Relaxed crystal structures

LaNiAs (P63/mmc), relaxed in PBEsol:
{"group": "P6_3/mmc", "cell": {"a": 4.124, "c": 16.2}, "sites": [["La", "2a", 0, 0, 0], ["La", "2b", 0, 0, 0.25], ["Ni", "4f", "1/3", "2/3", 0.1252], ["As", "4f", "1/3", "2/3", 0.6245]]}

SrNiP (P63/mmc), relaxed in r2SCAN:
{"group": "P6_3/mmc", "cell": {"a": 3.9, "c": 18.071}, "sites": [["Sr", "2a", 0, 0, 0], ["Sr", "2b", 0, 0, 0.25], ["Ni", "4f", "1/3", "2/3", 0.1251], ["P", "4f", "1/3", "2/3", 0.6249]]}

BaLaNi2P2 (P63/mmc), relaxed in r2SCAN:
{"group": "P6_3/mmc", "cell": {"a": 4.002, "c": 17.817}, "sites": [["La", "2a", 0, 0, 0], ["Ba", "2b", 0, 0, 0.25], ["Ni", "4f", "1/3", "2/3", 0.1143], ["P", "4f", "1/3", "2/3", 0.6161]]}

SrCaNi2P2 (P63/mmc), relaxed in r2SCAN:
{"group": "P6_3/mmc", "cell": {"a": 3.857, "c": 17.481}, "sites": [["Sr", "2a", 0, 0, 0], ["Ca", "2b", 0, 0, 0.25], ["Ni", "4f", "1/3", "2/3", 0.1308], ["P", "4f", "1/3", "2/3", 0.6298]]}

KYNi2P2 (P63/mmc), relaxed in r2SCAN:
{"group": "P6_3/mmc", "cell": {"a": 3.825, "c": 18.273}, "sites": [["K", "2a", 0, 0, 0], ["Y", "2b", 0, 0, 0.25], ["Ni", "4f", "1/3", "2/3", 0.1421], ["P", "4f", "1/3", "2/3", 0.6423]]}

NaYNi2P2 (P63/mmc), relaxed in r2SCAN:
{"group": "P6_3/mmc", "cell": {"a": 3.805, "c": 16.632}, "sites": [["Na", "2a", 0, 0, 0], ["Y", "2b", 0, 0, 0.25], ["Ni", "4f", "1/3", "2/3", 0.1303], ["P", "4f", "1/3", "2/3", 0.6322]]}

SrYNi2P2 (P63/mmc), relaxed in r2SCAN:
{"group": "P6_3/mmc", "cell": {"a": 3.895, "c": 16.742}, "sites": [["Sr", "2a", 0, 0, 0], ["Y", "2b", 0, 0, 0.25], ["Ni", "4f", "1/3", "2/3", 0.1374], ["P", "4f", "1/3", "2/3", 0.6326]]}

SrYbNi2P2 (P63/mmc), relaxed in r2SCAN:
{"group": "P6_3/mmc", "cell": {"a": 3.867, "c": 16.926}, "sites": [["Sr", "2a", 0, 0, 0], ["Yb", "2b", 0, 0, 0.25], ["Ni", "4f", "1/3", "2/3", 0.1354], ["P", "4f", "1/3", "2/3", 0.6331]]}

SrCaNi2P2 (Aea2), relaxed in r2SCAN:
{"group": "Aea2", "cell": {"a": 7.244, "b": 7.253, "c": 8.943}, "sites": [["Sr", "4a", 0, 0, 0.306], ["Ca", "4a", 0, 0, 0.684], ["Ni", "8b", 0.1196, 0.1178, -0.008], ["P", "8b", 0.1744, 0.8234, 0.0018]]}

SrCaNi2P2 (P-6m2), relaxed in r2SCAN:
{"group": "P-6m2", "cell": {"a": 3.856, "c": 8.747}, "sites": [["Sr", "1a", 0, 0, 0], ["Ca", "1b", 0, 0, 0.5], ["Ni", "2h", "1/3", "2/3", 0.2616], ["P", "2i", "2/3", "1/3", 0.2596]]}
